Relaxed structures: P6/mmm LaGa2(10-12) on I-42d ZnSnSb2(110)

3 cells of LaGa2(10-12) on 2 of ZnSnSb2(110), with [10-1-1] along [1-10]; the film is strained by +2.7% and −1.8% in the plane and −0.1% along its normal. The learned potential PET-MAD placed the film on the substrate, for up to three pairs of terminations. DFT then relaxed up to 6 Å on each side of the interface, with the rest of the substrate held and the rest of the film rigid, and the same atoms of each slab alone.

The interface (42 Ga, 21 La, 40 Sb, 20 Sn and 20 Zn atoms), relaxed in r2SCAN+rVV10:
143
Lattice="5.1222 7.2678 0 -10.3122 7.2678 0 0 0 48" pbc="T T F"
Sb -9.178 6.548 7.291
Sb -1.461 6.548 7.291
Sb -6.647 10.028 7.332
Sb 1.07 10.028 7.332
Sn -1.621 3.931 8.086
Zn -6.886 7.476 8.093
Zn 0.831 7.476 8.093
Sn -4.216 11.199 8.086
Zn -2.51 7.201 9.639
Zn -5.105 14.468 9.639
Sb -5.071 6.464 9.678
Sb 2.646 6.464 9.678
Sn -5.165 3.642 9.775
Sn 2.552 3.642 9.775
Sb -0.058 2.574 9.938
Sb -2.653 9.842 9.938
Sb -1.382 6.269 11.869
Sb -3.977 13.537 11.869
Zn -1.298 3.634 12.006
Sn -6.454 7.268 12.006
Sn 1.264 7.268 12.006
Zn -3.892 10.902 12.006
Sb -3.798 2.823 12.125
Sb -6.394 10.09 12.125
Sb 0.06 2.823 14.11
Sb -2.535 10.09 14.11
Sn 0 0 14.229
Zn -5.156 3.634 14.229
Zn 2.561 3.634 14.229
Sn -2.595 7.268 14.229
Sb -5.233 6.262 14.348
Sb 2.484 6.262 14.348
Sb -6.531 9.896 16.333
Sb 1.187 9.896 16.333
Sn -1.298 3.634 16.452
Zn -6.454 7.268 16.452
Zn 1.264 7.268 16.452
Sn -3.892 10.902 16.452
Sb -8.955 6.457 16.571
Sb -1.238 6.457 16.571
Sb -5.096 6.457 18.556
Sb 2.621 6.457 18.556
Zn 0 0 18.674
Sn -5.156 3.634 18.674
Sn 2.561 3.634 18.674
Zn -2.595 7.268 18.674
Sb -0.077 2.628 18.794
Sb -2.672 9.896 18.794
Sb -1.374 6.262 20.778
Sb -3.969 13.53 20.778
Zn -1.298 3.634 20.897
Sn -6.454 7.268 20.897
Sn 1.264 7.268 20.897
Zn -3.892 10.902 20.897
Sb -3.798 2.823 21.016
Sb -6.394 10.09 21.016
Sb -2.294 9.929 22.705
Zn 2.36 3.518 23.045
Sn 5.019 7.324 23.095
Sb -0.177 2.878 23.179
Zn -5.062 3.692 23.153
Sb 2.44 6.165 23.229
Sn -2.524 7.175 23.151
Sb -5.243 6.318 23.295
Sn -3.882 10.924 24.703
Zn 1.292 7.42 25.215
Sb -6.524 10.064 25.175
Zn -6.624 7.383 25.318
Sb 1.137 10.015 25.315
Sb -9.066 6.397 25.427
Sb -1.251 6.472 25.612
Sn -1.263 3.535 25.864
Zn -3.883 7.642 25.959
Sb -5.469 5.943 27.318
Sb -3.11 9.989 27.283
Sn -6.731 12.069 27.375
Sb -9.287 8.696 27.56
Sn -0.32 9.43 27.726
Sb 2.35 7.274 27.792
Zn -4.18 12.4 27.93
La 0.601 4.508 28.563
La -6.191 9.249 28.584
La -2.643 6.991 28.676
Ga -1.227 1.777 29.358
Ga -4.631 4.193 29.447
Ga -8.148 6.682 29.452
Ga -2.225 4.005 29.794
Ga -5.704 6.424 30.033
Ga -9.195 8.783 30.302
La -2.538 10.945 30.438
La 0.943 8.433 30.53
La -5.992 13.329 30.451
Ga -7.836 10.678 31.056
Ga -1.024 5.701 31.194
Ga -4.412 8.199 31.181
Ga -2.05 7.892 31.725
Ga -5.524 10.3 31.764
Ga 1.311 5.387 31.859
La -4.008 5.105 32.43
La -0.685 2.695 32.453
La -7.447 7.519 32.459
Ga 2.586 7.194 33.032
Ga -0.859 9.628 33.032
Ga -4.276 12.05 33.023
Ga -1.921 11.753 33.632
Ga 1.48 9.299 33.693
Ga -5.366 14.16 33.656
La -0.464 6.528 34.355
La -3.901 8.951 34.355
La -7.338 11.373 34.355
Ga -2.402 3.778 34.989
Ga -5.84 6.2 34.989
Ga -9.277 8.623 34.989
Ga -0.046 3.47 35.632
Ga -3.484 5.892 35.632
Ga -6.921 8.315 35.632
La 3.116 7.952 36.224
La -0.321 10.374 36.224
La -3.758 12.797 36.224
Ga 1.236 5.291 36.846
Ga -2.202 7.714 36.846
Ga -5.639 10.136 36.846
Ga 0.078 7.297 37.741
Ga -3.359 9.719 37.741
Ga -6.796 12.142 37.741
La -1.838 4.573 38.047
La -5.276 6.995 38.047
La -8.713 9.418 38.047
Ga 1.449 9.238 38.676
Ga -1.988 11.66 38.676
Ga -5.426 14.083 38.676
Ga -1.291 1.7 39.3
Ga -4.729 4.123 39.3
Ga -8.166 6.546 39.3
La 1.912 6.246 40.069
La -1.525 8.668 40.069
La -4.962 11.091 40.069
Ga 0.084 3.652 40.283
Ga -3.354 6.074 40.283
Ga -6.791 8.497 40.283
Ga -0.938 5.852 40.803
Ga -4.375 8.275 40.803
Ga -7.812 10.698 40.803

The strained slab of P6/mmm LaGa2(10-12) alone (42 Ga and 21 La atoms), relaxed in r2SCAN+rVV10:
63
Lattice="5.1222 7.2678 0 -10.3122 7.2678 0 0 0 25.6" pbc="T T F"
La 0.674 4.46 6.774
La -2.764 6.883 6.774
La -6.201 9.305 6.774
Ga -1.286 1.681 7.404
Ga -4.723 4.103 7.404
Ga -8.16 6.526 7.403
Ga -2.239 3.978 7.629
Ga -5.677 6.4 7.63
Ga -9.114 8.823 7.629
La 0.935 8.482 8.419
La -2.502 10.904 8.42
La -5.94 13.326 8.42
Ga -1.03 5.694 9.133
Ga -4.468 8.116 9.134
Ga -7.904 10.539 9.133
Ga 1.403 5.495 9.612
Ga -2.035 7.917 9.611
Ga -5.472 10.34 9.611
La -0.563 2.707 10.375
La -4.001 5.13 10.375
La -7.438 7.552 10.375
Ga 2.633 7.24 10.919
Ga -0.804 9.663 10.917
Ga -4.241 12.086 10.917
Ga 1.522 9.313 11.601
Ga -1.915 11.736 11.602
Ga -5.353 14.159 11.602
La -0.427 6.549 12.261
La -3.865 8.972 12.261
La -7.302 11.395 12.261
Ga -2.366 3.799 12.895
Ga -5.803 6.222 12.895
Ga -9.241 8.644 12.895
Ga -0.01 3.491 13.538
Ga -3.447 5.914 13.538
Ga -6.885 8.336 13.538
La 3.153 7.973 14.13
La -0.285 10.396 14.13
La -3.722 12.818 14.13
Ga 1.272 5.313 14.752
Ga -2.165 7.735 14.752
Ga -5.603 10.158 14.752
Ga 0.115 7.318 15.647
Ga -3.323 9.741 15.647
Ga -6.76 12.163 15.647
La -1.802 4.594 15.953
La -5.239 7.017 15.953
La -8.677 9.439 15.953
Ga 1.486 9.259 16.582
Ga -1.952 11.682 16.582
Ga -5.389 14.104 16.582
Ga -1.255 1.722 17.206
Ga -4.692 4.144 17.206
Ga -8.13 6.567 17.206
La 1.949 6.267 17.975
La -1.489 8.69 17.975
La -4.926 11.112 17.975
Ga 0.12 3.673 18.189
Ga -3.317 6.096 18.189
Ga -6.755 8.518 18.189
Ga -0.901 5.874 18.709
Ga -4.339 8.297 18.709
Ga -7.776 10.719 18.709

The interface (42 Ga, 21 La, 40 Sb, 20 Sn and 20 Zn atoms), relaxed in r2SCAN+rVV10:
143
Lattice="5.1222 7.2678 0 -10.3122 7.2678 0 0 0 48" pbc="T T F"
Sb -9.178 6.548 6.978
Sb -1.461 6.548 6.978
Sb -6.647 10.028 7.019
Sb 1.07 10.028 7.019
Sn -1.621 3.931 7.773
Zn -6.886 7.476 7.78
Zn 0.831 7.476 7.78
Sn -4.216 11.199 7.773
Zn -2.51 7.201 9.326
Zn -5.105 14.468 9.326
Sb -5.071 6.464 9.365
Sb 2.646 6.464 9.365
Sn -5.165 3.642 9.462
Sn 2.552 3.642 9.462
Sb -0.058 2.574 9.625
Sb -2.653 9.842 9.625
Sb -1.382 6.269 11.556
Sb -3.977 13.537 11.556
Zn -1.298 3.634 11.693
Sn -6.454 7.268 11.693
Sn 1.264 7.268 11.693
Zn -3.892 10.902 11.693
Sb -3.798 2.823 11.812
Sb -6.394 10.09 11.812
Sb 0.06 2.823 13.797
Sb -2.535 10.09 13.797
Sn 0 0 13.916
Zn -5.156 3.634 13.916
Zn 2.561 3.634 13.916
Sn -2.595 7.268 13.916
Sb -5.233 6.262 14.035
Sb 2.484 6.262 14.035
Sb -6.531 9.896 16.02
Sb 1.187 9.896 16.02
Sn -1.298 3.634 16.139
Zn -6.454 7.268 16.139
Zn 1.264 7.268 16.139
Sn -3.892 10.902 16.139
Sb -8.955 6.457 16.258
Sb -1.238 6.457 16.258
Sb -5.096 6.457 18.243
Sb 2.621 6.457 18.243
Zn 0 0 18.362
Sn -5.156 3.634 18.362
Sn 2.561 3.634 18.362
Zn -2.595 7.268 18.362
Sb -0.077 2.628 18.481
Sb -2.672 9.896 18.481
Sb -1.374 6.262 20.466
Sb -3.969 13.53 20.466
Zn -1.298 3.634 20.585
Sn -6.454 7.268 20.585
Sn 1.264 7.268 20.585
Zn -3.892 10.902 20.585
Sb -3.798 2.823 20.704
Sb -6.394 10.09 20.704
Sb 0.152 2.697 22.561
Sn -2.721 7.319 22.743
Sb -2.538 10.143 22.7
Zn -7.725 10.924 22.788
Zn -0.03 10.891 22.817
Sb 2.509 6.272 22.925
Sn -5.119 14.427 22.919
Sb -5.342 6.245 22.954
Sn -1.378 3.632 24.677
Sb -6.378 9.821 24.758
Sb -1.202 6.404 24.914
Zn 1.246 7.394 24.908
Sb 1.119 9.996 25.017
Zn -6.668 7.201 25.068
Sn -3.784 10.886 25.15
Sb -9.19 6.484 25.536
Sb -0.041 2.776 26.994
Sn -7.637 10.959 26.968
Sb -5.191 6.344 27.119
Zn -2.508 6.691 27.091
Sb 1.982 6.509 27.286
Sb -2.307 9.521 27.346
Sn -4.737 3.557 27.745
Zn 4.586 7.579 27.968
Ga 0.017 4.872 28.716
Ga -6.573 9.998 29.204
Ga -5.91 7.617 29.349
Ga -3.375 7.726 29.281
Ga -2.21 5.499 29.585
Ga 1.298 2.927 29.794
La -0.279 7.944 29.832
La -3.727 10.656 30.025
La 3.133 5.554 30.073
Ga -0.115 0.919 30.429
Ga -3.558 3.448 30.353
Ga -6.919 5.945 30.899
Ga 2.723 8.703 31.338
Ga -0.684 11.098 31.412
Ga -4.153 13.538 31.494
La -0.58 4.119 31.885
La -3.968 6.493 31.985
La -7.366 8.871 31.955
Ga -2.032 9.21 32.345
Ga 1.384 6.849 32.416
Ga -5.437 11.712 32.614
Ga 2.477 4.743 33.172
Ga -0.907 7.208 33.23
Ga -4.317 9.612 33.222
La 4.384 7.493 33.769
La 0.996 9.869 33.783
La -2.427 12.272 33.865
Ga 1.28 2.993 34.473
Ga -2.157 5.415 34.473
Ga -5.595 7.838 34.473
Ga -1.075 3.3 35.115
Ga -4.512 5.722 35.115
Ga -7.95 8.145 35.115
La 0.863 6.051 35.748
La -2.574 8.473 35.748
La -6.011 10.896 35.748
Ga 2.79 8.787 36.353
Ga -0.648 11.209 36.353
Ga -4.085 13.632 36.353
Ga 3.907 6.721 37.064
Ga 0.469 9.144 37.064
Ga -2.968 11.566 37.064
La 0.702 2.166 37.539
La -2.736 4.589 37.539
La -6.173 7.012 37.539
Ga 2.659 4.954 38.333
Ga -0.778 7.377 38.333
Ga -4.216 9.799 38.333
Ga 0.237 5.167 38.858
Ga -3.2 7.59 38.858
Ga -6.637 10.013 38.858
La 2.193 7.937 39.529
La -1.244 10.36 39.529
La -4.682 12.783 39.529
Ga -1.006 3.399 40.315
Ga -4.444 5.822 40.315
Ga -7.881 8.245 40.315
Ga -0.056 1.096 40.499
Ga -3.494 3.519 40.499
Ga -6.931 5.941 40.499
La 1.901 3.883 41.114
La -1.537 6.306 41.114
La -4.974 8.728 41.114

The strained slab of P6/mmm LaGa2(10-12) alone (42 Ga and 21 La atoms), relaxed in r2SCAN+rVV10:
63
Lattice="5.1222 7.2678 0 -10.3122 7.2678 0 0 0 25.6" pbc="T T F"
Ga 0.258 5.232 6.768
Ga -3.18 7.655 6.769
Ga -6.617 10.078 6.768
Ga 1.275 3.026 7.276
Ga -2.163 5.448 7.276
Ga -5.6 7.871 7.276
La 3.127 5.654 7.528
La -0.31 8.077 7.528
La -3.747 10.5 7.528
Ga -0.087 1.095 8.33
Ga -3.524 3.517 8.33
Ga -6.961 5.94 8.331
Ga 2.655 8.634 8.946
Ga -0.783 11.056 8.945
Ga -4.22 13.479 8.946
La -0.611 4 9.571
La -4.048 6.423 9.571
La -7.486 8.845 9.57
Ga 1.318 6.738 9.965
Ga -2.119 9.16 9.965
Ga -5.557 11.583 9.965
Ga 2.495 4.758 10.881
Ga -0.942 7.181 10.882
Ga -4.379 9.604 10.882
La 4.356 7.398 11.397
La 0.918 9.821 11.397
La -2.519 12.243 11.397
Ga 1.21 2.936 12.066
Ga -2.227 5.358 12.066
Ga -5.665 7.781 12.066
Ga -1.145 3.243 12.707
Ga -4.582 5.665 12.707
Ga -8.02 8.088 12.707
La 0.794 5.994 13.34
La -2.644 8.416 13.34
La -6.081 10.839 13.34
Ga 2.72 8.73 13.945
Ga -0.717 11.152 13.945
Ga -4.155 13.575 13.945
Ga 3.837 6.664 14.657
Ga 0.4 9.087 14.657
Ga -3.038 11.509 14.657
La 0.632 2.109 15.131
La -2.805 4.532 15.131
La -6.243 6.955 15.131
Ga 2.589 4.897 15.926
Ga -0.848 7.32 15.926
Ga -4.285 9.742 15.926
Ga 0.168 5.11 16.45
Ga -3.27 7.533 16.45
Ga -6.707 9.956 16.45
La 2.124 7.88 17.121
La -1.314 10.303 17.121
La -4.751 12.726 17.121
Ga -1.076 3.342 17.907
Ga -4.514 5.765 17.907
Ga -7.951 8.188 17.907
Ga -0.126 1.039 18.091
Ga -3.563 3.462 18.091
Ga -7.001 5.884 18.091
La 1.831 3.826 18.706
La -1.606 6.249 18.706
La -5.044 8.671 18.706
